Relaxed surfaces of La3Zn3Ge2SbO14 (P321)

Miller indices refer to the conventional cell with roughly a = 8.3 Å, c = 5.2 Å. A slab's termination, or an adsorbate's site, needn't be the most stable one. Unless it was free, the lattice is the bulk crystal's, which may come from another functional.

A (11-21) slab (8 Ge, 12 La, 56 O, 4 Sb and 12 Zn atoms), relaxed in r2SCAN with the first 39 atoms held:
92
Lattice="9.8384 0 0 -0.7355 9.8108 0 0 0 28.5023" pbc="T T F"
O 8.61 4.29 11.898
O 7.558 9.63 11.915
O 0.693 2.354 12.039
Ge 4.324 1.125 12.166
La 7.618 2.074 12.259
O 5.991 5.569 12.273
La 1.499 7.752 12.259
O 9.038 7.369 12.734
Zn 7.807 5.904 12.774
Zn 5.304 8.227 12.774
O 1.449 5.096 12.925
La 4.093 4.412 13.119
O 5.482 0.294 13.198
O 3.408 2.065 13.338
O 0.422 9.574 13.344
O 3.634 7.299 13.38
Sb 8.367 9.018 13.632
Zn 1.493 1.61 13.719
O 6.672 8.079 14.104
O 8.63 1.071 14.163
O 6.183 3.13 14.339
O 8.119 5.368 14.68
Ge 3.308 7.1 15.098
O 1.244 2.825 15.175
O 1.56 7.296 15.158
O 3.482 5.36 15.298
Ge 7.113 4.131 15.425
La 5.024 0.947 15.518
La 0.569 5.08 15.518
O 8.78 8.575 15.532
O 2.725 0.564 15.994
Zn 8.829 1.422 16.034
Zn 0.758 8.91 16.034
O 4.238 8.102 16.185
La 6.882 7.418 16.379
O 8.271 3.3 16.457
O 7.159 0.494 16.64
O 3.947 2.769 16.604
O 6.197 5.071 16.598
O -0.149 6.697 8.135
O 1.718 9.259 8.25
O 5.693 1.451 8.464
O 4.661 6.549 8.697
Ge 7.319 1.098 8.823
Ge 0.801 7.898 8.921
O 6.778 9.23 8.867
La 3.985 8.667 9.016
La 8.509 4.932 9.102
O 2.964 2.989 9.206
O 8.551 2.163 9.35
Zn 4.846 3.01 9.476
O 6.242 4.349 9.53
Zn 2.546 5.033 9.586
La 1.547 1.373 9.811
O 2.066 7.055 9.874
O 0.761 4.393 10.114
O 7.413 6.62 10.157
O -0.063 8.824 10.18
Sb 5.523 6.016 10.369
Zn 7.856 8.459 10.402
O 3.872 5.08 10.949
O 5.027 7.875 10.938
O 3.362 0.15 11.076
O 5.369 2.268 11.328
Ge 0.521 4.091 11.838
Sb 2.044 2.216 16.891
Zn 4.304 4.599 16.889
O 0.36 1.27 17.329
O 1.554 4.053 17.464
O 8.879 6.262 17.777
O 1.06 8.493 18.004
O 4.238 5.915 18.24
Ge 6.83 0.337 18.376
O 5.101 0.547 18.593
O 6.225 8.386 18.593
O 2.498 1.682 18.763
La 8.039 3.923 18.843
Ge 0.108 7.241 18.81
La 3.382 8.009 18.79
Zn 4.253 2.324 19.093
O 5.674 3.563 19.212
O 7.907 1.347 19.271
Zn 1.607 4.383 19.499
La 0.405 0.957 19.609
O 1.403 6.345 19.551
O 0.076 3.224 19.915
Zn 7.197 7.413 19.944
O 8.922 8.22 19.913
Sb 4.827 5.226 19.959
O 6.762 5.627 20.208
O 3.361 4.038 20.357
O 4.355 6.96 20.644

A (10-12) slab (10 Ge, 15 La, 70 O, 5 Sb and 15 Zn atoms), relaxed in r2SCAN with the first 39 atoms held:
115
Lattice="8.3279 0 0 0 15.346 0 0 0 27.5619" pbc="T T F"
O 0.697 5.515 11.641
Ge 0 7.112 11.893
Zn 5.15 7.856 11.902
O 0.877 10.845 11.927
O 7.047 3.129 12.054
O 1.515 2.748 12.192
O 3.93 11.48 12.151
La 6.573 14.278 12.356
La 2.41 13.211 12.744
O 8.094 0.663 12.949
O 5.679 9.396 12.908
O 2.883 9.014 13.047
O 5.041 1.298 13.173
Zn 0.986 4.287 13.198
Ge 4.164 5.031 13.207
O 4.861 6.628 13.459
O 0 7.708 13.534
O 2.591 0.164 13.585
Zn 6.356 2.682 13.781
Sb 4.164 10.355 13.781
La 7.673 10.355 13.781
O 2.591 5.201 13.977
O 0 13.003 14.028
O 4.861 14.083 14.103
Ge 4.164 0.333 14.355
Zn 0.986 1.077 14.364
O 5.041 4.066 14.389
O 2.883 11.696 14.515
O 8.094 4.701 14.613
O 5.679 11.315 14.654
La 2.41 7.499 14.818
La 6.573 6.432 15.206
O 1.515 2.617 15.37
O 3.93 9.23 15.411
O 7.047 2.235 15.508
O 0.877 9.865 15.634
Zn 5.15 12.854 15.66
Ge 0 13.599 15.669
O 0.697 15.195 15.921
O 5.458 7.964 7.764
O 8.321 0.435 8.017
O 2.355 3.305 8.224
O 2.528 7.49 8.165
La 2.398 11.537 8.218
O 5.166 14.714 8.22
Ge 4.053 3.317 8.436
Zn 0.954 1.982 8.497
O 4.735 4.851 8.507
O 2.477 13.779 8.618
Zn 6.55 0.489 8.75
O 8.094 6.088 8.896
La 7.495 8.254 8.898
Sb 4.076 8.259 9.032
O 0.281 11.085 9.114
O 4.38 12.155 9.228
O 4.869 2.081 9.266
Ge 4.137 13.922 9.33
Zn 0.908 14.696 9.357
La 1.931 5.716 9.513
O 2.962 9.816 9.554
O 8.201 3.039 9.727
O 5.553 9.251 10.023
La 6.586 4.696 10.219
O 1.524 0.929 10.376
O 3.839 7.126 10.568
O 6.979 0.521 10.652
O 0.824 8.132 10.728
Zn 5.113 11.014 10.68
Ge 0.004 11.779 10.696
O 0.68 13.406 10.871
O 4.109 14.479 11.014
O 6.732 6.936 11.168
Sb 8.312 1.83 11.338
Zn 2.156 9.447 11.331
La 3.551 1.724 11.418
O 6.729 11.975 11.363
O 4.213 4.243 11.647
O 4.213 1.121 15.915
La 3.551 3.641 16.144
Sb 8.312 3.534 16.224
O 6.729 8.736 16.199
Zn 2.156 11.264 16.231
O 6.732 13.774 16.394
O 4.109 6.232 16.548
O 0.68 7.304 16.691
O 0.824 12.578 16.834
O 6.979 4.843 16.91
Ge 0.004 8.931 16.866
Zn 5.113 9.696 16.882
O 3.839 13.584 16.994
O 1.524 4.436 17.186
La 6.586 0.669 17.343
O 5.553 11.46 17.539
O 8.201 2.325 17.835
O 2.962 10.894 18.008
La 1.931 14.995 18.049
Zn 0.908 6.014 18.205
Ge 4.137 6.788 18.232
O 4.869 3.284 18.296
O 4.38 8.555 18.334
O 0.281 9.625 18.448
Sb 4.076 12.452 18.53
La 7.495 12.456 18.664
O 8.094 14.622 18.665
Zn 6.55 4.875 18.812
O 2.477 6.931 18.944
O 4.735 0.514 19.055
Ge 4.053 2.048 19.126
Zn 0.954 3.382 19.065
O 2.355 2.059 19.338
O 5.166 5.997 19.342
La 2.398 9.174 19.344
O 2.528 13.22 19.397
O 8.321 4.929 19.545
O 5.458 12.747 19.798

A (20-21) slab (8 Ge, 12 La, 56 O, 4 Sb and 12 Zn atoms), relaxed in r2SCAN with the first 37 atoms held:
92
Lattice="8.3279 0 0 4.1639 12.7191 0 0 0 27.372" pbc="T T F"
La 6.573 2.592 11.808
Ge 4.164 12.367 11.929
O 2.591 4.308 12.093
O 9.843 7.341 12.122
O 7.047 10.148 12.095
Zn 9.314 5.504 12.197
La 3.509 8.63 12.275
Sb 8.328 8.63 12.275
O 9.843 9.918 12.429
Zn 9.314 11.755 12.354
O 6.754 0.232 12.458
O 7.047 7.111 12.456
Ge 4.164 4.893 12.622
La 2.41 1.948 12.743
O 3.93 0.195 13.266
O 4.861 3.447 13.343
O 5.041 12.267 13.452
O 4.164 6.331 13.611
Zn 6.356 10.787 13.761
O 8.328 2.524 13.91
O 5.041 9.307 14.069
O 9.025 5.408 14.178
O 8.094 8.66 14.256
La 6.573 6.907 14.778
Ge 8.328 3.962 14.9
O 2.883 1.744 15.065
O 10.918 8.623 15.063
O 9.843 11.656 15.092
Sb 4.164 0.225 15.246
La 7.673 0.225 15.246
Zn 9.314 9.819 15.167
Zn 5.15 3.351 15.325
O 5.679 1.513 15.399
O 6.754 4.547 15.428
O 7.047 11.426 15.427
Ge 4.164 9.207 15.592
La 2.41 6.263 15.713
O 4.606 1.568 8.12
O 4.738 9.478 8.25
Zn 6.483 1.578 8.272
O 4.28 6.297 8.341
O 7.717 0.192 8.353
O 1.352 2.976 8.8
Ge 4.194 7.913 8.915
La 11.046 10.877 9.008
Zn 0.937 1.092 9.148
O 6.827 3.199 9.229
O 7.538 6.034 9.228
La 3.723 4.201 9.272
O 6.646 12.613 9.252
Sb 8.434 4.335 9.426
O 10.882 8.465 9.377
Ge 4.035 0.676 9.539
O 10.069 5.455 9.482
Zn 9.355 7.244 9.689
La 6.466 10.214 9.851
O 9.192 11.992 10.001
O 8.181 8.666 10.263
O 5.098 8.024 10.463
O 4.065 1.98 10.734
Zn 6.346 6.486 10.747
O 4.171 10.919 10.91
O 0.572 1.112 11.114
O 5.098 4.96 11.085
O 8.214 4.187 11.329
O 4.069 4.682 16.039
O 4.865 7.731 16.251
O 4.18 10.788 16.311
O 9.276 3.83 16.37
Zn 2.179 2.227 16.881
O 0.731 0.89 17.013
O 8.501 6.88 16.953
O 9.299 9.763 17.093
O 3.834 0.302 17.205
La 6.211 11.153 17.773
O 5.834 3.4 17.871
Zn 5.087 1.581 17.959
Sb 4.227 4.589 17.99
O 2.724 5.769 18.032
Ge 8.595 8.378 17.964
O 6.925 8.888 18.144
La 7.844 4.585 18.204
O 6.576 0.351 18.289
O 3.342 2.886 18.303
Zn 5.283 7.769 18.323
Ge 8.219 0.93 18.629
O 5.606 5.883 18.56
O 4.385 9.384 18.652
La 10.903 10.433 18.807
O 8.34 2.581 19.135
O 4.786 12.221 19.323
O 9.552 8.548 19.393

A (01-11) slab (6 Ge, 9 La, 42 O, 3 Sb and 9 Zn atoms), relaxed in r2SCAN with the first 25 atoms held:
69
Lattice="8.3279 0 0 -4.1639 8.9138 0 0 0 28.1421" pbc="T T F"
O 4.164 7.434 11.845
Zn 1.971 4.618 12.058
O 4.164 1.801 12.271
La 1.754 8.615 12.392
O 1.28 6.299 12.655
O -1.515 5.971 12.894
Zn -0.986 3.236 13.062
O 7.631 1.258 13.208
O 3.287 4.347 13.546
Ge 4.164 2.827 13.684
O 1.573 0.03 14.1
O 0.234 4.176 14.197
Sb 0 6.157 14.178
La 4.819 6.157 14.178
O 0.234 8.137 14.158
O 5.737 3.37 14.255
Ge 0 0.573 14.671
O 3.287 7.967 14.809
O 3.467 2.142 15.147
Zn 3.178 0.164 15.293
O -1.515 6.343 15.461
O 1.28 6.014 15.7
La 1.754 3.698 15.963
O 0 1.599 16.084
Zn 1.971 7.696 16.297
O 0.393 7.515 8.016
O 1.21 3.353 8.251
Zn 1.921 1.64 8.426
La 1.676 5.703 8.394
O 3.693 1.32 8.638
O 6.809 2.446 8.729
Zn 7.222 0.386 9.048
O 3.439 7.351 8.961
Ge 0.007 8.638 9.25
O 0.574 1.075 9.687
Sb -0.032 3.106 9.851
O 0.035 5.071 9.862
O 5.547 5.507 10.049
O 5.614 0.278 10.113
La 4.89 3.067 10.134
O 3.004 5.072 10.327
Ge 4.132 6.476 10.366
O -1.038 8.078 10.542
Zn -1.158 6.074 11.033
O 1.367 2.944 11.249
O -1.447 3.102 11.219
La 1.734 0.609 11.912
O 4.112 4.977 16.453
La 5.99 2.752 16.743
O 5.386 0.45 16.806
O 2.621 0.265 17.094
O -0.719 4.385 17.387
Zn -1.218 6.282 17.395
O 3.001 7.299 17.948
Ge 4.057 5.866 18.001
O 1.487 3.073 18.154
O 4.45 2.356 18.286
O 0.049 7.312 18.314
La 0.7 0.397 18.419
O -2.811 6.724 18.376
Sb 4.166 0.39 18.455
O -0.893 2.119 18.897
Ge -0.057 3.644 18.872
Zn 3.03 3.031 19.345
O 3.321 4.989 19.352
O 2.636 0.974 19.637
O 5.412 0.005 19.882
La 1.524 6.694 19.944
O 0.245 4.755 20.131
